Relaxed structures from a DFT study of an O vacancy near the interface of SiO2 on Si0.75Ge0.25(001) strained to Si

They can include metastable forms and reference structures, such as a clean host or a free molecule. Learned potentials proposed many of the starting structures, and made any amorphous part.

A periodic cell (Ge20H6O68Si113, charge +2), relaxed in r2SCAN:
207
Lattice="10.8886 0 0 0 10.8886 0 0.5327 0.1803 30.2467" pbc="T T T"
O 10.67 4.943 0.106
O 8.563 2.93 0.233
Si 1.261 1.317 0.648
Si 7.448 1.743 0.612
Si 4.404 4.067 0.575
Si 1.015 6.382 0.677
Si 7.462 7.367 0.725
Si 9.134 9.094 0.679
Si 4.426 9.784 0.878
Si 9.548 3.97 1.059
Si 2.796 5.308 1.834
Si 10.903 8.109 1.927
Si 2.793 0.11 1.974
Si 5.757 2.778 1.963
Si 5.643 8.165 1.985
Si 8.318 10.899 1.976
Si 8.257 5.59 2.093
Si 0.116 2.615 2.223
Si 4.143 6.775 3.223
Si 4.284 1.44 3.309
Si 1.488 9.467 3.263
Si 1.536 4.047 3.404
Si 6.962 4.137 3.423
Si 6.912 9.62 3.392
Si 9.612 1.272 3.483
Si 9.662 6.835 3.474
Si 2.927 2.747 4.75
Ge 5.492 5.45 4.731
Si 2.865 8.16 4.653
Ge 5.522 0.028 4.783
Si 8.314 2.745 4.773
Ge 0.143 5.412 4.793
Si 8.293 8.239 4.761
Ge 0.132 10.779 4.769
Ge 1.526 1.353 6.119
Ge 6.92 6.846 6.135
Si 4.161 9.498 6.127
Ge 6.941 1.413 6.186
Si 9.657 4.046 6.184
Si 4.202 4.088 6.193
Ge 1.539 6.836 6.152
Si 9.632 9.503 6.212
Si 0.135 2.702 7.539
Si 8.294 5.43 7.511
Si 5.536 8.192 7.532
Si 11.009 8.158 7.548
Si 2.848 10.86 7.528
Si 5.564 2.761 7.565
Si 2.867 5.446 7.565
Si 8.305 10.899 7.561
Si 4.185 1.378 8.868
Si 9.648 1.375 8.93
Si 1.508 4.053 8.893
Si 6.957 4.089 8.913
Si 4.207 6.832 8.926
Si 9.644 6.787 8.879
Si 1.484 9.515 8.902
Si 6.918 9.533 8.892
Si 8.292 8.158 10.222
Si 2.882 2.732 10.273
Si 8.308 2.75 10.303
Ge 5.575 5.438 10.303
Ge 10.997 5.393 10.268
Si 2.849 8.195 10.289
Ge 5.527 10.909 10.268
Ge 10.999 10.859 10.308
Si 9.593 9.468 11.649
Ge 1.535 1.371 11.691
Ge 6.892 1.414 11.704
Si 4.217 4.063 11.698
Si 9.656 4.064 11.719
Ge 1.508 6.783 11.675
Ge 6.978 6.832 11.708
Si 4.168 9.567 11.689
Si 10.931 8.095 13.01
Si 5.556 8.234 13.007
Si 8.22 10.819 12.989
Si 11.04 2.716 13.06
Si 2.908 5.428 13.071
Si 8.335 5.431 13.109
Si 2.86 10.901 13.142
Si 5.538 2.778 13.165
Si 9.598 1.286 14.254
Si 1.416 9.423 14.315
Si 1.554 4.059 14.418
Si 4.262 6.883 14.378
Si 6.878 9.527 14.44
Si 6.973 4.132 14.513
Si 9.646 6.799 14.513
Si 4.189 1.417 14.566
Si 10.894 10.748 15.585
Si 8.372 2.649 15.711
Si 2.798 8.155 15.706
Ge 11.087 5.407 15.83
Ge 5.77 5.741 15.847
Si 8.27 8.217 15.815
Si 3.03 2.972 15.947
Ge 5.575 10.912 15.917
O 1.075 0.899 16.268
Si 10.077 3.61 16.993
Si 4.207 4.604 17.097
Si 1.808 6.576 17.138
Si 3.946 9.607 17.101
Si 9.419 9.757 17.112
Si 7.294 1.161 17.165
Si 0.817 1.996 17.437
O 2.324 2.617 17.442
Ge 6.938 7.176 17.514
O 3.025 5.606 17.655
O 8.368 10.906 17.655
H 3.013 10.536 17.798
O 5.02 3.984 18.359
H 9.646 3.981 18.352
O 9.994 8.971 18.431
O 6.797 2.011 18.463
O 1.101 7.218 18.454
Si 5.33 8.559 18.62
O 0.33 1.174 18.742
Si 6.32 3.411 19.123
O 7.552 4.475 19.157
O 9.588 6.427 19.215
Si 10.632 7.681 19.192
Si 8.011 6.026 19.398
O 5.925 9.859 19.448
O 4.759 7.528 19.773
Si 10.926 1.239 20.328
O 5.845 3.127 20.626
O 9.332 1.18 20.671
O 11.04 8.156 20.684
O 0.666 2.624 20.843
Si 5.632 10.422 20.945
O 4.639 0.803 21.003
O 7.731 6.324 20.986
O 0.709 10.798 20.984
O 3.251 2.99 21.235
Si 4.56 7.684 21.38
Si 4.704 2.354 21.463
O 1.583 4.988 21.608
Si 10.937 9.465 21.63
O 7.036 10.906 21.555
O 3.036 7.283 21.738
Si 8.59 0.283 21.809
Si 1.764 3.366 21.755
O 4.93 9.215 21.779
O 9.359 9.748 21.895
O 5.51 6.692 22.228
Si 7.002 6.117 22.421
Si 2.314 6.084 22.542
O 6.956 4.566 22.904
O 5.187 2.524 23.006
O 0.789 9.189 23.035
O 8.719 1.053 23.222
O 1.476 2.845 23.26
O 3.433 5.247 23.371
O 7.71 6.963 23.616
O 1.32 6.696 23.655
Si 6.165 3.504 23.844
H 1.916 3.278 23.994
Si 0.67 8.07 24.185
O 10.027 7.761 24.518
Si 8.07 1.23 24.674
O 7.176 2.578 24.709
O 5.281 4.342 24.922
Si 3.894 5.156 24.901
Si 8.591 7.226 24.938
O 7.193 10.797 25.07
O 1.378 8.582 25.537
O 2.688 4.338 25.645
O 4.073 6.622 25.555
O 9.292 1.401 25.729
O 8.746 5.824 25.771
O 7.964 8.366 25.919
O 5.46 8.891 25.96
H 2.827 10.612 26.016
Si 6.921 9.588 26.108
O 0.754 2.627 26.297
Si 4.571 7.713 26.637
Si 2.172 9.456 26.633
Si 10.153 2.199 26.813
Si 2 3.498 26.824
O 9.376 3.579 27.198
Si 8.924 5.133 27.21
O 3.294 8.463 27.304
O 3.119 2.557 27.511
O 5.18 4.23 27.619
O 7.023 10.263 27.603
O 5.431 6.897 27.761
O 1.152 9.992 27.782
O 5.454 1.526 27.869
O 1.466 4.519 27.977
O 7.556 5.286 28.045
O 10.103 5.946 28.035
O 10.371 1.193 28.078
Si 4.562 2.838 28.175
Si 5.979 5.475 28.3
Si 6.412 0.459 28.615
Si 0.601 5.606 28.74
Si 11.038 10.772 28.766
O 1.535 6.835 29.282
O 7.535 1.302 29.412
O 9.937 9.721 29.353
H 7.671 7.242 29.563
O 5.534 10.54 29.745
O 4.425 3.074 29.782
H 2.304 2.424 29.883
O 5.71 5.38 29.91
O 0.912 0.359 30.121

A periodic cell (Ge20H6O68Si113, charge +1, net moment 1 μB), relaxed in r2SCAN:
207
Lattice="10.8886 0 0 0 10.8886 0 0.5327 0.1803 30.2467" pbc="T T T"
O 8.332 2.692 0.205
Si 1.807 7.237 0.533
Si 4.417 4.139 0.624
Si 3.795 9.162 0.571
Si 1.285 1.243 0.683
Si 7.25 1.552 0.743
Si 7.441 7.374 0.745
Si 9.148 9.097 0.723
Si 9.443 3.777 0.796
Si 2.843 5.475 1.826
Si 8.313 5.513 1.949
Si 0.138 8.208 1.924
Si 5.544 8.19 1.91
Si 2.819 10.868 1.94
Si 5.685 2.767 2.038
Si 0.064 2.61 2.139
Si 8.309 10.849 2.086
Si 4.214 1.377 3.277
Si 1.512 4.092 3.266
Si 4.218 6.78 3.272
Si 9.722 6.801 3.324
Si 1.463 9.549 3.344
Si 6.999 4.146 3.382
Si 6.839 9.55 3.362
Si 9.63 1.288 3.493
Si 2.878 2.757 4.667
Ge 0.149 5.412 4.735
Ge 5.544 5.444 4.747
Si 2.872 8.173 4.662
Si 8.302 8.183 4.669
Si 8.318 2.756 4.769
Ge 0.125 10.826 4.839
Ge 5.51 10.909 4.768
Ge 1.527 1.404 6.127
Si 4.191 4.067 6.129
Ge 1.535 6.827 6.117
Ge 6.96 6.843 6.125
Si 4.163 9.506 6.128
Ge 6.933 1.404 6.153
Si 9.673 4.064 6.157
Si 9.604 9.474 6.164
Si 5.551 2.755 7.54
Si 2.872 5.438 7.533
Si 8.314 5.432 7.515
Si 5.552 8.195 7.521
Si 11.004 8.153 7.522
Si 2.851 10.88 7.526
Si 8.292 10.882 7.538
Si 0.133 2.729 7.55
Si 4.189 1.384 8.864
Si 9.641 1.369 8.901
Si 1.518 4.068 8.887
Si 6.953 4.085 8.884
Si 4.21 6.827 8.893
Si 9.656 6.793 8.875
Si 1.48 9.517 8.872
Si 6.919 9.534 8.888
Si 8.298 8.162 10.225
Si 2.886 2.739 10.277
Si 8.302 2.746 10.291
Ge 5.579 5.44 10.291
Ge 11.01 5.406 10.275
Si 2.853 8.199 10.272
Ge 5.528 10.911 10.274
Ge 10.999 10.862 10.295
Si 9.6 9.475 11.644
Ge 1.535 1.371 11.679
Ge 6.892 1.419 11.702
Si 4.223 4.071 11.693
Si 9.658 4.065 11.701
Ge 1.519 6.794 11.674
Ge 6.978 6.832 11.698
Si 4.166 9.567 11.679
Si 10.94 8.107 13.016
Si 5.557 8.238 13.008
Si 8.225 10.825 12.992
Si 11.041 2.72 13.058
Si 2.916 5.434 13.079
Si 8.338 5.432 13.105
Si 2.861 10.905 13.143
Si 5.539 2.786 13.173
Si 9.605 1.292 14.254
Si 1.424 9.433 14.323
Si 1.558 4.059 14.415
Si 4.27 6.888 14.383
Si 6.882 9.531 14.437
Si 6.978 4.139 14.513
Si 9.65 6.803 14.505
Si 4.184 1.421 14.568
Si 10.898 10.756 15.596
Si 8.378 2.654 15.712
Si 2.809 8.163 15.715
Ge 11.095 5.416 15.827
Si 8.274 8.223 15.817
Ge 5.774 5.748 15.86
Ge 5.581 10.921 15.918
Si 3.027 2.976 15.962
O 1.068 0.906 16.293
Si 10.077 3.626 16.992
Si 4.212 4.606 17.101
Si 1.817 6.581 17.139
Si 3.959 9.617 17.109
Si 9.422 9.761 17.111
Si 7.301 1.169 17.168
Si 0.805 2.009 17.455
O 2.315 2.626 17.456
Ge 6.944 7.188 17.517
O 3.03 5.611 17.659
O 8.37 10.909 17.657
H 3.023 10.548 17.799
H 9.644 4 18.349
O 5.024 3.985 18.363
O 1.107 7.225 18.45
O 9.999 8.975 18.428
O 6.808 2.022 18.465
Si 5.347 8.579 18.633
O 11.183 1.204 18.761
Si 6.328 3.419 19.128
O 7.555 4.488 19.154
O 9.597 6.43 19.204
Si 10.638 7.686 19.19
Si 8.018 6.037 19.401
O 5.938 9.879 19.463
O 4.777 7.544 19.778
Si 10.922 1.256 20.357
O 5.858 3.134 20.629
O 9.338 1.207 20.742
O 11.049 8.159 20.678
O 0.684 2.634 20.857
O 4.654 0.819 21.022
O 7.747 6.342 20.983
Si 5.645 10.437 20.966
O 0.711 10.801 20.975
O 3.264 3.005 21.234
Si 4.573 7.692 21.388
Si 4.716 2.373 21.479
O 1.589 4.999 21.609
Si 10.946 9.467 21.629
O 7.047 10.916 21.582
O 3.044 7.297 21.727
Si 1.782 3.38 21.773
O 4.938 9.225 21.787
Si 8.6 0.279 21.864
O 9.366 9.741 21.885
O 5.531 6.703 22.224
Si 7.026 6.131 22.428
Si 2.324 6.099 22.542
O 6.994 4.571 22.886
O 5.2 2.557 23.014
O 0.809 9.195 23.023
O 8.731 0.986 23.303
O 1.502 2.852 23.271
O 3.467 5.268 23.335
O 7.732 6.982 23.612
O 1.326 6.71 23.651
Si 6.2 3.525 23.849
H 1.955 3.252 24.021
Si 0.68 8.088 24.19
O 10.03 7.809 24.511
O 7.19 2.58 24.705
Si 8.082 1.23 24.754
O 5.335 4.401 24.905
Si 3.908 5.145 24.873
Si 8.604 7.246 24.949
O 7.189 10.818 25.184
O 2.738 4.229 25.532
O 1.405 8.615 25.518
O 4.013 6.599 25.559
O 9.31 1.475 25.777
O 8.777 5.84 25.756
O 7.951 8.372 25.926
O 5.431 8.832 25.951
H 2.848 10.61 26.117
Si 6.875 9.56 26.166
O 0.767 2.708 26.396
Si 4.538 7.666 26.656
Si 2.16 9.444 26.678
Si 2.04 3.595 26.841
Si 10.165 2.266 26.886
Si 9.015 5.233 27.237
O 9.397 3.652 27.257
O 3.26 8.413 27.332
O 3.13 2.651 27.562
O 5.358 4.122 27.668
O 6.893 10.164 27.679
O 1.65 4.811 27.824
O 5.394 6.819 27.755
O 1.092 9.958 27.789
O 10.222 6.089 27.943
O 5.324 1.418 28.034
O 10.361 1.211 28.115
O 7.638 5.409 28.063
Si 4.57 2.827 28.263
Si 6.053 5.447 28.32
Si 6.082 0.173 28.751
Si 0.634 5.604 28.792
Si 11.008 10.77 28.791
O 9.886 9.751 29.39
O 1.482 6.81 29.479
O 5.002 10.096 29.501
H 7.708 7.334 29.553
O 7.138 0.858 29.771
O 4.382 3.166 29.843
H 2.349 2.334 29.915
O 10.952 4.551 29.88
O 5.798 5.378 29.932
O 0.926 0.309 30.126

A periodic cell (Ge20H6O68Si113, charge +2), relaxed in r2SCAN:
207
Lattice="10.8886 0 0 0 10.8886 0 0.5327 0.1803 30.2467" pbc="T T T"
O 8.343 2.697 0.207
Si 1.815 7.245 0.518
Si 4.425 4.145 0.606
Si 3.802 9.168 0.556
Si 1.29 1.245 0.667
Si 7.259 1.557 0.73
Si 7.447 7.376 0.734
Si 9.153 9.102 0.71
Si 9.455 3.785 0.785
Si 2.852 5.483 1.819
Si 8.319 5.518 1.944
Si 0.145 8.214 1.916
Si 5.551 8.196 1.901
Si 2.827 10.873 1.93
Si 5.69 2.773 2.031
Si 0.08 2.618 2.131
Si 8.32 10.854 2.082
Si 4.221 1.382 3.264
Si 1.523 4.1 3.255
Si 4.225 6.788 3.26
Si 9.729 6.807 3.312
Si 1.471 9.556 3.331
Si 7.005 4.151 3.37
Si 6.848 9.556 3.35
Si 9.641 1.298 3.479
Si 2.886 2.762 4.665
Ge 0.159 5.42 4.729
Ge 5.552 5.454 4.743
Si 2.881 8.18 4.662
Si 8.31 8.189 4.667
Ge 5.518 0.028 4.762
Si 8.325 2.763 4.768
Ge 0.134 10.831 4.833
Ge 1.533 1.408 6.119
Ge 6.94 1.408 6.145
Si 4.201 4.075 6.119
Si 9.683 4.073 6.148
Ge 1.542 6.832 6.11
Ge 6.967 6.848 6.119
Si 4.173 9.515 6.12
Si 9.614 9.483 6.156
Si 5.559 2.763 7.542
Si 2.882 5.444 7.535
Si 8.324 5.439 7.517
Si 5.559 8.202 7.524
Si 11.014 8.16 7.526
Si 2.86 10.886 7.529
Si 8.3 10.888 7.541
Si 0.141 2.736 7.552
Si 4.197 1.392 8.86
Si 9.649 1.377 8.897
Si 1.528 4.074 8.884
Si 6.963 4.092 8.88
Si 4.218 6.834 8.89
Si 9.664 6.801 8.872
Si 1.49 9.523 8.87
Si 6.928 9.541 8.886
Si 8.305 8.168 10.234
Si 2.894 2.746 10.287
Si 8.309 2.752 10.3
Ge 5.589 5.448 10.298
Ge 11.02 5.415 10.282
Si 2.861 8.204 10.282
Ge 5.537 10.919 10.28
Ge 11.008 10.87 10.301
Si 9.61 9.483 11.646
Ge 1.543 1.376 11.682
Ge 6.898 1.428 11.705
Si 4.234 4.079 11.695
Si 9.667 4.073 11.702
Ge 1.528 6.799 11.679
Ge 6.986 6.838 11.703
Si 4.176 9.574 11.681
Si 10.949 8.114 13.028
Si 5.566 8.245 13.023
Si 8.233 10.831 13.001
Si 11.05 2.726 13.071
Si 2.926 5.439 13.091
Si 8.348 5.438 13.118
Si 5.548 2.794 13.186
Si 2.869 10.911 13.154
Si 9.609 1.3 14.261
Si 1.434 9.439 14.33
Si 1.567 4.063 14.424
Si 4.277 6.894 14.392
Si 6.893 9.539 14.446
Si 6.987 4.147 14.523
Si 9.659 6.809 14.514
Si 4.192 1.428 14.573
Si 10.906 10.763 15.607
Si 8.389 2.661 15.73
Si 2.817 8.169 15.728
Ge 11.106 5.421 15.843
Si 8.285 8.23 15.832
Ge 5.785 5.758 15.873
Ge 5.591 10.93 15.93
Si 3.038 2.983 15.978
O 1.074 0.927 16.283
Si 10.087 3.634 17.009
Si 4.224 4.613 17.116
Si 3.97 9.624 17.117
Si 9.435 9.768 17.129
Si 7.309 1.176 17.185
Si 1.826 6.589 17.157
Si 0.815 2.011 17.467
O 2.325 2.629 17.465
Ge 6.958 7.192 17.53
O 3.041 5.617 17.668
O 8.378 10.914 17.664
H 3.031 10.554 17.802
O 5.039 3.99 18.37
H 9.655 4.009 18.365
O 10.011 8.979 18.438
O 6.817 2.027 18.478
O 1.117 7.234 18.463
Si 5.357 8.587 18.645
O 11.191 1.192 18.758
Si 6.339 3.426 19.145
O 7.568 4.493 19.156
O 9.607 6.437 19.21
Si 10.648 7.693 19.209
Si 8.032 6.039 19.417
O 5.945 9.891 19.462
O 4.783 7.548 19.778
Si 10.934 1.258 20.36
O 5.866 3.147 20.642
O 9.35 1.21 20.74
O 11.057 8.168 20.693
O 0.698 2.644 20.836
O 4.667 0.828 21.023
O 7.755 6.346 20.992
Si 5.655 10.445 20.971
O 0.727 10.809 20.982
O 3.273 3.012 21.238
Si 4.577 7.699 21.392
Si 4.723 2.38 21.489
O 1.596 5.008 21.601
Si 10.962 9.478 21.645
O 7.061 10.916 21.579
O 3.047 7.306 21.723
Si 1.786 3.389 21.766
O 4.946 9.231 21.784
Si 8.612 0.289 21.869
O 9.384 9.755 21.904
O 5.535 6.707 22.222
Si 7.028 6.135 22.437
Si 2.329 6.106 22.538
O 6.997 4.577 22.893
O 5.208 2.559 23.024
O 0.831 9.204 23.035
O 8.732 1.011 23.3
O 1.491 2.859 23.26
O 3.475 5.275 23.328
O 7.731 6.991 23.617
O 1.335 6.713 23.651
Si 6.205 3.531 23.859
H 1.938 3.257 24.014
Si 0.69 8.089 24.194
O 10.036 7.814 24.501
O 7.194 2.59 24.721
Si 8.086 1.24 24.755
O 5.336 4.408 24.91
Si 3.911 5.154 24.867
Si 8.612 7.252 24.947
O 7.198 10.823 25.18
O 2.736 4.241 25.524
O 1.404 8.607 25.534
O 4.016 6.607 25.557
O 9.317 1.477 25.779
O 8.785 5.845 25.752
O 7.963 8.376 25.928
O 5.441 8.837 25.945
H 2.849 10.612 26.108
Si 6.886 9.564 26.158
O 0.775 2.712 26.394
Si 4.547 7.673 26.65
Si 2.169 9.446 26.678
Si 2.049 3.599 26.831
Si 10.173 2.271 26.882
Si 9.025 5.238 27.23
O 9.407 3.657 27.26
O 3.275 8.422 27.336
O 3.142 2.655 27.551
O 5.372 4.128 27.666
O 6.904 10.166 27.675
O 1.665 4.809 27.828
O 5.405 6.826 27.751
O 1.11 9.963 27.799
O 10.233 6.095 27.937
O 5.337 1.426 28.031
O 10.37 1.219 28.117
O 7.653 5.416 28.066
Si 4.579 2.834 28.25
Si 6.066 5.455 28.31
Si 6.093 0.178 28.739
Si 0.645 5.611 28.779
Si 11.014 10.775 28.784
O 9.889 9.753 29.382
O 1.492 6.818 29.471
H 7.714 7.336 29.543
O 5.012 10.104 29.496
O 7.148 0.858 29.769
O 4.385 3.171 29.836
H 2.355 2.325 29.891
O 10.963 4.567 29.881
O 5.808 5.386 29.927
O 0.916 0.308 30.137

A periodic cell (Ge20H6O68Si113), relaxed in r2SCAN:
207
Lattice="10.8886 0 0 0 10.8886 0 0.5327 0.1803 30.2467" pbc="T T T"
O 8.333 2.696 0.205
Si 1.812 7.241 0.548
Si 4.42 4.142 0.64
Si 3.799 9.165 0.589
Si 1.293 1.251 0.7
Si 9.155 9.1 0.74
Si 7.253 1.557 0.757
Si 9.441 3.78 0.81
Si 7.449 7.382 0.758
Si 2.847 5.478 1.834
Si 0.144 8.21 1.934
Si 5.549 8.193 1.921
Si 5.69 2.771 2.046
Si 8.318 5.516 1.957
Si 2.822 10.872 1.951
Si 0.061 2.612 2.148
Si 8.31 10.854 2.092
Si 4.218 1.381 3.291
Si 1.514 4.095 3.277
Si 4.223 6.783 3.285
Si 9.726 6.804 3.337
Si 7.003 4.15 3.396
Si 1.467 9.552 3.359
Si 6.843 9.555 3.376
Si 9.632 1.288 3.508
Si 2.883 2.762 4.669
Ge 0.151 5.414 4.741
Si 2.876 8.177 4.664
Si 8.306 8.188 4.671
Si 8.323 2.76 4.771
Ge 5.548 5.444 4.754
Ge 0.128 10.832 4.845
Ge 5.515 10.912 4.775
Ge 1.534 1.41 6.137
Si 4.192 4.07 6.142
Ge 1.54 6.832 6.125
Ge 6.965 6.849 6.133
Si 4.164 9.508 6.138
Ge 6.938 1.411 6.162
Si 9.674 4.066 6.167
Si 9.607 9.476 6.173
Si 0.136 2.733 7.548
Si 5.554 2.757 7.539
Si 2.874 5.443 7.531
Si 8.316 5.436 7.513
Si 5.557 8.199 7.518
Si 11.006 8.157 7.519
Si 2.854 10.885 7.524
Si 8.296 10.886 7.535
Si 4.193 1.386 8.868
Si 9.645 1.373 8.904
Si 1.52 4.073 8.891
Si 6.956 4.089 8.888
Si 4.214 6.831 8.897
Si 9.659 6.796 8.878
Si 1.481 9.522 8.874
Si 6.922 9.54 8.891
Si 8.302 8.167 10.216
Si 2.889 2.744 10.268
Si 8.305 2.75 10.282
Ge 5.58 5.443 10.284
Ge 11.01 5.409 10.269
Si 2.856 8.204 10.261
Ge 5.53 10.914 10.267
Ge 11.001 10.865 10.289
Si 9.601 9.479 11.642
Ge 1.538 1.376 11.676
Ge 6.897 1.422 11.699
Si 4.224 4.074 11.691
Si 9.66 4.068 11.699
Ge 1.521 6.8 11.668
Ge 6.981 6.837 11.693
Si 4.168 9.57 11.677
Si 11.043 2.724 13.046
Si 10.943 8.111 13.005
Si 5.559 8.241 12.995
Si 8.228 10.829 12.985
Si 2.917 5.439 13.066
Si 8.339 5.436 13.094
Si 2.863 10.909 13.132
Si 5.54 2.788 13.161
Si 9.61 1.294 14.25
Si 1.423 9.438 14.317
Si 1.559 4.064 14.407
Si 4.272 6.893 14.374
Si 6.882 9.534 14.429
Si 6.979 4.142 14.503
Si 9.651 6.808 14.496
Si 4.186 1.425 14.562
Si 10.899 10.758 15.588
Si 8.376 2.657 15.7
Si 2.809 8.166 15.704
Ge 11.095 5.42 15.815
Ge 5.773 5.747 15.846
Si 8.274 8.225 15.804
Si 3.026 2.98 15.948
Ge 5.581 10.923 15.909
O 1.072 0.896 16.303
Si 10.076 3.629 16.978
Si 4.21 4.609 17.086
Si 1.817 6.582 17.125
Si 3.96 9.617 17.103
Si 9.42 9.764 17.097
Si 7.301 1.171 17.156
Si 0.806 2.016 17.445
O 2.315 2.633 17.449
Ge 6.943 7.189 17.505
O 3.03 5.613 17.654
O 8.371 10.913 17.654
H 3.029 10.544 17.804
H 9.646 3.999 18.338
O 5.021 3.988 18.355
O 1.108 7.225 18.442
O 9.996 8.978 18.421
O 6.809 2.023 18.46
Si 5.349 8.577 18.622
O 11.187 1.225 18.765
Si 6.325 3.422 19.115
O 7.553 4.49 19.155
O 9.596 6.433 19.204
Si 10.637 7.688 19.176
Si 8.014 6.043 19.39
O 5.942 9.875 19.462
O 4.782 7.545 19.778
Si 10.92 1.264 20.355
O 5.853 3.138 20.619
O 9.335 1.211 20.743
O 11.051 8.162 20.667
O 0.676 2.637 20.879
O 4.654 0.82 21.016
O 7.747 6.344 20.979
Si 5.645 10.437 20.959
O 0.706 10.806 20.971
O 3.261 3.002 21.238
Si 4.577 7.696 21.384
Si 4.717 2.374 21.47
O 1.591 5.001 21.616
Si 10.944 9.467 21.617
O 7.044 10.919 21.583
O 3.049 7.298 21.728
Si 1.782 3.381 21.782
O 4.937 9.229 21.786
Si 8.599 0.278 21.86
O 9.363 9.739 21.876
O 5.535 6.711 22.228
Si 7.03 6.134 22.424
Si 2.328 6.103 22.544
O 6.992 4.575 22.884
O 5.204 2.557 23.006
O 0.805 9.197 23.013
O 8.734 0.979 23.303
O 1.509 2.859 23.284
O 3.469 5.272 23.34
O 1.327 6.716 23.649
O 7.742 6.981 23.61
Si 6.201 3.525 23.844
H 1.955 3.267 24.034
Si 0.683 8.096 24.186
O 10.034 7.817 24.515
O 7.193 2.58 24.697
Si 8.086 1.23 24.754
O 5.333 4.394 24.903
Si 3.91 5.147 24.878
Si 8.607 7.249 24.952
O 7.192 10.821 25.19
O 2.735 4.238 25.538
O 1.415 8.63 25.506
O 4.023 6.602 25.559
O 9.318 1.483 25.771
O 8.784 5.845 25.758
O 7.95 8.375 25.924
O 5.433 8.835 25.957
H 2.857 10.614 26.129
Si 6.877 9.564 26.176
O 0.772 2.712 26.403
Si 4.542 7.667 26.663
Si 2.162 9.448 26.682
Si 10.168 2.268 26.89
Si 2.045 3.6 26.852
Si 9.021 5.237 27.242
O 9.396 3.654 27.252
O 3.258 8.411 27.33
O 3.14 2.655 27.561
O 5.366 4.124 27.669
O 6.895 10.168 27.686
O 1.655 4.813 27.835
O 5.397 6.819 27.757
O 1.083 9.958 27.78
O 10.231 6.089 27.941
O 5.327 1.418 28.035
O 10.358 1.208 28.111
O 7.642 5.416 28.06
Si 4.578 2.829 28.271
Si 6.058 5.447 28.331
Si 6.084 0.176 28.766
Si 0.637 5.607 28.807
Si 11.011 10.772 28.798
O 9.894 9.756 29.401
O 1.484 6.813 29.486
O 5.005 10.097 29.508
H 7.718 7.342 29.564
O 7.142 0.866 29.774
O 4.391 3.171 29.846
H 2.36 2.351 29.94
O 10.947 4.551 29.883
O 5.802 5.378 29.937
O 0.949 0.322 30.112
